Relaxed structures: amorphous Ge20Si10Te70

A learned potential made each cell by melting and quenching, and set its density. DFT then relaxed only the atoms.

A cell of the glass (16 Ge, 8 Si and 56 Te atoms), relaxed in r2SCAN-D3:
80
Lattice="14.1657 0 0 0 14.1657 0 0 0 14.1657" pbc="T T T"
Ge 5.323 13.691 0.114
Si 0.401 9.397 0.236
Te 0.458 11.885 0.652
Te 12.929 4.718 0.933
Ge 6.839 7.706 0.928
Te 10.677 2.17 1.117
Te 2.568 4.805 1.268
Te 9.298 13.908 1.61
Te 7.492 10.353 1.821
Te 6.68 3.344 1.879
Te 9.242 6.415 1.903
Te 0.716 1.177 2.101
Si 0.59 3.661 2.38
Te 0.939 8.392 2.483
Ge 11.732 6.206 2.744
Te 5.034 13.922 2.65
Ge 4.678 4.799 2.818
Te 5.16 7.386 2.923
Te 11.501 10.524 3.134
Ge 6.092 11.753 3.581
Ge 10.385 2.442 3.684
Ge 12.8 8.325 3.656
Ge 9.111 10.048 4.038
Si 13.854 0.458 4.3
Te 7.823 2.732 4.343
Te 11.348 0.181 4.636
Te 0.442 12.261 4.614
Si 0.13 4.053 4.688
Te 4.111 10.504 4.732
Te 11.735 4.537 4.901
Te 4.01 3.984 5.215
Te 9.09 7.802 5.259
Te 8.022 12.101 5.315
Te 1.363 6.081 5.614
Te 0.729 2.008 6.034
Te 5.331 0.132 6.128
Te 13.277 7.701 6.15
Te 5.464 6.297 6.151
Si 4.023 12.156 6.658
Te 6.967 8.93 7.206
Te 1.606 12.729 7.227
Te 8.787 2.068 7.797
Te 2.673 8.999 7.948
Te 10.509 11.149 8.164
Ge 6.291 1.372 8.309
Te 12.698 0.211 8.565
Ge 5.318 5.712 8.68
Te 4.794 10.696 8.668
Ge 7.234 7.281 9.318
Te 0.806 3.484 9.4
Te 4.852 3.26 9.489
Te 3.09 14.129 9.54
Te 3.054 6.819 9.587
Te 9.891 6.991 9.558
Si 10.804 13.138 9.697
Si 9.054 0.539 9.783
Te 13.485 7.088 9.947
Te 6.742 13.657 10.056
Ge 10.377 9.5 10.209
Si 13.208 1.919 10.338
Te 0.256 11.084 10.423
Te 11.46 3.668 10.67
Ge 12.672 9.277 11.112
Te 6.212 8.674 11.331
Te 1.853 4.268 11.818
Te 9.556 2.015 11.867
Te 8.793 10.644 11.931
Ge 2.965 13.371 11.977
Te 10.994 12.405 12.12
Te 7.509 4.648 12.335
Ge 0.627 12.754 12.37
Ge 0.212 6.435 12.484
Te 13.499 0.878 12.606
Te 5.32 6.434 12.735
Te 2.117 8.421 12.876
Te 4.482 11.525 13.102
Te 9.591 6.219 13.236
Te 3.647 1.312 13.382
Te 7.813 13.835 13.48
Te 12.192 8.817 13.662

A cell of the glass (16 Ge, 8 Si and 56 Te atoms), relaxed in r2SCAN-D3:
80
Lattice="14.1657 0 0 0 14.1657 0 0 0 14.1657" pbc="T T T"
Te 13.962 11.056 0.047
Te 2.736 12.948 0.026
Te 11.255 6.208 0.835
Te 12.636 13.409 0.982
Si 8.231 0.421 1.415
Te 6.615 5.088 1.353
Te 8.478 12.079 1.44
Te 10.458 1.698 1.453
Ge 5.948 2.568 1.756
Te 1.537 5.727 1.857
Te 0.651 8.36 2.003
Te 3.405 2.425 2.325
Te 4.609 11.409 3.021
Te 11.375 9.681 3.204
Te 7.238 1.183 3.573
Te 14.09 2.095 3.693
Te 7.525 8.561 3.749
Te 0.481 12.626 3.755
Te 14.045 4.903 3.953
Te 9.752 5.352 4.263
Ge 1.704 9.065 4.35
Si 2.507 11.333 4.393
Te 3.606 0.884 4.676
Te 5.934 4.661 4.792
Te 3.759 7.543 4.814
Ge 5.337 9.619 4.79
Ge 9.516 9.854 4.974
Ge 12.7 11.21 5.113
Ge 12.06 7.281 5.266
Te 8.651 12.301 5.378
Si 1.555 2.091 5.613
Ge 7.784 6.506 5.792
Te 10.708 1.681 5.851
Te 1.999 4.564 6.035
Te 14.146 9.188 6.302
Ge 10.326 4.187 6.484
Te 3.012 12.065 6.77
Si 6.262 3.432 6.928
Te 10.329 8.471 6.997
Te 6.011 0.869 7.084
Te 5.395 10.692 7.211
Te 12.46 5.306 7.346
Te 0.775 0.851 7.676
Ge 12.277 1.088 7.823
Ge 9.151 12.535 7.944
Te 11.782 12.677 8.147
Te 8.216 4.386 8.229
Te 4.131 3.934 8.323
Te 5.103 6.473 8.934
Te 7.956 0.426 9.029
Te 2.958 8.144 9.468
Te 8.743 10.414 9.546
Te 11.543 2.57 9.793
Te 0.725 4.71 10.105
Te 1.795 11.173 10.34
Ge 11.323 11.129 10.683
Te 5.457 12.445 10.752
Te 10.739 6.246 11.039
Te 3.421 1.499 11.131
Te 14.103 13.256 11.078
Si 1.852 6.681 11.243
Te 10.027 13.325 11.687
Ge 12.176 1.037 11.87
Si 2.048 3.486 11.866
Ge 7.579 11.309 11.885
Te 6.376 8.629 12.059
Ge 3.57 11.416 12.212
Si 1.658 0.324 12.512
Te 0.092 7.947 12.471
Te 3.46 5.387 12.743
Ge 12.815 5.578 12.773
Te 7.539 4.785 12.939
Te 10.475 2.674 13.057
Si 9.532 6.31 13.211
Te 0.499 2.331 13.533
Te 4.113 9.174 13.508
Te 11.455 9.916 13.454
Te 6.589 1.095 13.824
Te 8.454 8.504 13.922
Ge 10.566 12.28 14.078

A cell of the glass (16 Ge, 8 Si and 56 Te atoms), relaxed in r2SCAN-D3:
80
Lattice="14.1657 0 0 0 14.1657 0 0 0 14.1657" pbc="T T T"
Te 2.855 1.041 0.155
Te 8.871 4.861 0.369
Si 1.677 3.249 0.479
Te 13.713 6.647 0.46
Si 1.192 8.565 0.536
Te 13.404 2.708 0.622
Te 11.777 13.078 0.612
Te 8.002 12.333 0.719
Te 0.204 10.869 0.858
Te 10.202 1.145 0.995
Te 4.224 12.017 0.961
Si 6.321 10.615 1.318
Te 10.676 8.913 1.67
Te 5.713 2.583 1.944
Ge 10.13 11.418 1.872
Te 3.183 8.244 2.056
Te 7.284 6.208 2.313
Te 1.896 4.354 2.719
Te 11.37 5.227 2.938
Ge 4.429 13.108 3.297
Te 6.499 9.655 3.645
Te 14.137 10.662 3.604
Ge 4.171 3.563 3.744
Te 6.484 0.548 3.779
Si 9.059 5.577 3.933
Te 2.294 0.162 4.144
Ge 1.938 8.96 4.215
Ge 11.509 9.171 4.231
Te 10.339 11.628 4.434
Te 12.822 1.777 4.484
Si 5.049 11.349 4.779
Si 11.303 3.72 4.993
Te 5.057 5.722 5
Te 8.795 3.343 5.117
Te 9.049 7.618 5.412
Ge 3.833 1.811 5.515
Te 0.796 7.035 5.569
Te 3.372 10.078 6.124
Te 6.618 12.717 6.198
Ge 2.929 5.696 6.498
Te 13.53 12.289 6.647
Ge 12.284 0.456 6.713
Te 1.994 3.229 6.855
Te 9.738 0.247 6.961
Te 12.156 4.984 7.031
Ge 4.875 0.234 7.409
Ge 10.083 6.508 7.529
Te 7.03 9.277 7.868
Te 1.901 0.012 8.296
Te 9.631 10.7 8.341
Te 8.112 5.088 8.445
Te 6.523 1.951 8.53
Te 3.039 7.185 8.671
Te 12.903 1.671 8.951
Ge 10.161 1.937 9.085
Ge 10.579 8.394 9.1
Te 12.424 11.674 9.096
Te 2.17 11.649 9.389
Te 13.084 8.73 9.687
Te 5.319 12.57 9.782
Ge 6.706 8.608 10.288
Ge 7.042 0.204 10.424
Te 2.858 1.648 10.356
Te 13.363 5.846 10.471
Te 4.977 6.574 10.521
Te 9.68 13.96 10.83
Ge 8.64 5.349 10.961
Te 9.232 7.92 11.34
Te 10.491 3.751 11.921
Te 5.837 10.499 11.864
Te 1.588 12.214 12.074
Si 1.528 0.577 12.211
Te 13.314 1.517 12.258
Te 2.038 8.509 12.33
Si 0.707 6.334 12.41
Te 2.473 4.507 12.587
Te 6.739 5.007 12.692
Te 6.556 1.223 12.755
Ge 9.15 1.534 12.782
Te 6.27 8.592 14.02

A cell of the glass (16 Ge, 8 Si and 56 Te atoms), relaxed in r2SCAN-D3:
80
Lattice="14.1657 0 0 0 14.1657 0 0 0 14.1657" pbc="T T T"
Te 5 6.438 0.208
Ge 13.356 9.868 0.435
Te 9.915 12.563 0.45
Te 12.016 4.52 0.547
Si 9.506 4.512 0.789
Te 2.018 0.23 0.97
Te 1.447 4.545 1.129
Si 11.747 2.104 1.252
Te 1.308 8.75 1.524
Te 4.69 10.216 1.689
Te 9.224 2.096 1.752
Te 6.246 14.015 1.782
Te 8.696 10.479 1.874
Ge 3.728 5.357 2.167
Te 8.354 6.149 2.341
Ge 1.226 2.272 2.4
Si 6.558 11.667 2.516
Te 12.538 11.185 2.571
Te 4.913 3.218 3.004
Ge 5.701 8.281 3.319
Te 13.021 1.709 3.398
Ge 0.668 10.376 3.488
Te 12.383 7.407 3.72
Te 2.378 12.378 3.889
Te 3.318 7.149 3.971
Si 10.072 6.481 4.207
Te 2.731 2.516 4.534
Te 14.024 5.356 4.481
Si 6.479 11.872 4.879
Te 9.083 8.52 5.335
Ge 0.828 0.027 5.381
Te 10.077 4.4 5.637
Te 5.459 9.7 5.682
Te 8.87 12.175 5.705
Te 12.522 13.114 5.688
Te 0.793 9.353 5.839
Te 5.083 13.783 5.808
Te 8.992 0.749 5.99
Ge 2.855 11.093 6.32
Ge 12.466 4.987 6.52
Te 6.096 3.414 7.166
Ge 6.794 0.903 7.356
Te 2.285 6.567 7.797
Te 12.338 7.217 7.848
Ge 9.801 7.903 7.781
Te 1.555 13.386 7.897
Te 13.523 3.115 7.967
Si 13.275 12.829 8.04
Te 12.855 10.497 8.918
Te 7.899 6.557 9.003
Te 9.446 10.228 9.081
Ge 1.155 4.658 9.159
Te 5.123 10.215 9.165
Te 2.816 2.617 9.536
Si 5.225 3.548 9.513
Te 1.544 8.602 9.528
Te 6.949 0.009 9.831
Ge 7.293 8.95 9.914
Te 12.117 14.131 9.863
Te 5.149 5.835 10.491
Si 6.627 2.27 10.906
Te 9.015 3.126 11.14
Ge 12.207 11.825 11.096
Te 2.984 13.602 11.118
Te 12.256 7.306 11.308
Te 0.39 5.543 11.565
Ge 4.613 10.038 11.729
Te 2.687 8.258 12.01
Te 9.81 11.193 11.977
Te 13.644 2.477 12.304
Te 6.91 9.059 12.504
Ge 3.935 4.708 12.639
Te 2.204 1.672 12.74
Te 0.066 11.366 12.672
Te 8.419 5.235 12.8
Te 5.514 2.412 13.147
Te 4.487 12.296 13.064
Te 12.388 0.381 13.7
Te 11.63 7.979 13.892
Ge 7.974 0.351 13.979

A cell of the glass (16 Ge, 8 Si and 56 Te atoms), relaxed in r2SCAN-D3:
80
Lattice="14.1657 0 0 0 14.1657 0 0 0 14.1657" pbc="T T T"
Te 2.304 3.22 0.233
Te 11.638 12.44 0.203
Te 9.938 1.576 0.332
Ge 4.814 11.959 0.405
Te 6.053 2.82 0.673
Te 0.472 13.482 0.718
Te 3.369 14.036 0.883
Ge 8.026 4.534 1.119
Ge 7.567 0.711 1.172
Te 12.235 8.49 1.537
Ge 12.566 3.374 1.653
Te 4.718 9.853 2.02
Ge 9.725 8.982 2.051
Ge 13.671 1.165 2.442
Te 14.098 5.407 2.493
Te 6.99 6.502 2.481
Te 9.912 3.242 2.593
Si 1.979 3.825 2.641
Te 1.414 10.157 2.691
Ge 11.653 12.069 2.867
Te 3.821 5.356 3.301
Te 9.286 11.217 3.379
Te 7.109 0.1 3.648
Te 9.238 7.139 3.856
Te 11.714 0.269 3.963
Te 1.413 1.866 4.084
Te 5.685 2.49 4.068
Ge 13.433 10.717 4.096
Te 2.277 8.709 4.845
Te 4.082 12.409 5.058
Te 12.329 8.73 5.433
Te 11.791 4.353 5.505
Te 0.215 12.321 5.925
Si 2.305 10.908 6.048
Te 4.175 5.631 6.273
Te 6.999 10.222 6.27
Ge 6.596 2.925 6.631
Te 8.947 1.608 6.699
Te 7.815 5.36 6.736
Te 1.325 5.422 6.945
Si 9.844 3.927 7.039
Si 5.127 11.612 7.206
Te 3.336 1.992 7.399
Te 13.55 1.448 7.49
Te 10.252 12.363 7.678
Ge 13.188 4.048 7.827
Si 12.238 9.131 7.99
Ge 8.777 10.252 8.169
Te 10.03 7.963 8.34
Te 3.257 10.317 8.326
Te 6.063 13.485 8.618
Si 2.51 4.029 8.71
Te 12.29 11.356 9.182
Te 4.443 5.484 9.311
Si 3.972 0.573 9.358
Ge 10.693 1.298 9.364
Te 10.885 4.135 9.405
Te 13.811 8.017 9.723
Ge 0.174 1.157 9.945
Te 6.799 3.172 9.914
Te 2.005 13.472 10.281
Te 7.563 10.571 10.445
Te 6.896 7.92 10.534
Te 0.892 3.613 10.618
Te 8.548 1.181 10.978
Te 4.764 1.948 11.314
Te 12.322 0.444 11.391
Te 12.083 8.209 11.882
Te 4.461 10.67 12.315
Te 8.875 5.209 12.893
Si 7.437 7.248 12.911
Te 1.035 10.801 13.065
Te 12.372 3.967 13.337
Te 1.528 8.033 13.374
Te 5.153 6.33 13.533
Ge 12.747 10.097 13.656
Te 7.13 12.9 13.776
Ge 0.529 5.218 13.921
Ge 4.031 8.649 13.945
Te 8.344 9.329 13.987

A cell of the glass (16 Ge, 8 Si and 56 Te atoms), relaxed in r2SCAN-D3:
80
Lattice="14.1657 0 0 0 14.1657 0 0 0 14.1657" pbc="T T T"
Te 11.939 1.588 0.02
Te 9.468 4.087 0.129
Te 9.146 8.458 0.321
Te 8.134 0.25 0.859
Ge 7.288 2.854 0.932
Ge 13.446 12.134 0.955
Ge 1.188 3.986 1.084
Te 13.166 5.415 1.202
Te 2.889 12.619 1.202
Si 6.82 8.677 1.347
Te 3.526 1.185 1.378
Te 10.797 12.003 1.419
Ge 9.213 6.22 1.653
Te 3.292 5.355 1.813
Ge 10.555 0.554 2.192
Te 6.72 6.366 2.444
Te 1.158 1.936 2.709
Te 6.653 10.743 2.726
Ge 3.926 10.459 2.886
Te 0.637 12.536 3.107
Te 13.225 8.739 3.375
Ge 6.999 3.09 3.536
Ge 12.938 6.127 3.717
Ge 10.443 5.941 3.831
Te 6.931 0.511 3.957
Te 10.657 11.826 4.212
Te 9.555 3.465 4.296
Te 12.61 2.29 4.386
Te 3.821 7.954 4.745
Si 11.421 9.487 4.943
Te 3.701 12.122 5.029
Te 5.117 4.061 5.276
Te 9.5 7.863 5.307
Te 0.674 5.807 5.522
Ge 6.148 6.788 5.785
Te 1.863 1.238 6.293
Ge 4.196 9.974 6.347
Te 14.077 11.879 6.389
Si 13.755 2.262 6.565
Te 6.373 0.139 6.834
Te 6.791 9.933 6.756
Si 12.208 10.305 7.022
Ge 6.337 2.731 7.235
Si 13.902 4.426 7.42
Te 8.759 3.746 7.483
Te 11.646 5.436 7.788
Te 10.228 11.674 7.91
Te 12.16 0.796 8.026
Te 5.474 6.395 8.408
Te 2.883 9.686 8.612
Ge 13.997 12.981 8.724
Te 13.166 8.76 8.762
Te 1.948 0.405 8.924
Si 6.529 8.595 8.888
Te 1.519 4.975 9.143
Te 4.926 2.86 9.423
Te 6.112 0.356 9.96
Te 8.769 8.248 10.006
Ge 11.22 4.283 10.124
Si 9.599 10.631 10.149
Te 5.002 10 10.324
Ge 13.42 10.913 10.274
Te 8.658 4.071 10.358
Te 12.504 2.028 10.513
Te 7.891 12.102 11.3
Si 0.626 5.166 11.52
Te 3.917 13.681 11.498
Te 12.37 5.881 11.85
Te 11.422 10.608 11.89
Te 1.294 10.974 11.926
Te 1.901 7.22 12.222
Te 5.987 5.53 12.524
Te 9.64 14.133 12.61
Te 1.399 3.115 12.769
Te 5.514 2.919 13.15
Te 13.78 13.857 13.202
Te 5.335 12.659 13.609
Ge 3.931 6.522 13.743
Te 4.785 8.977 14.038
Te 0.113 9.833 14.153
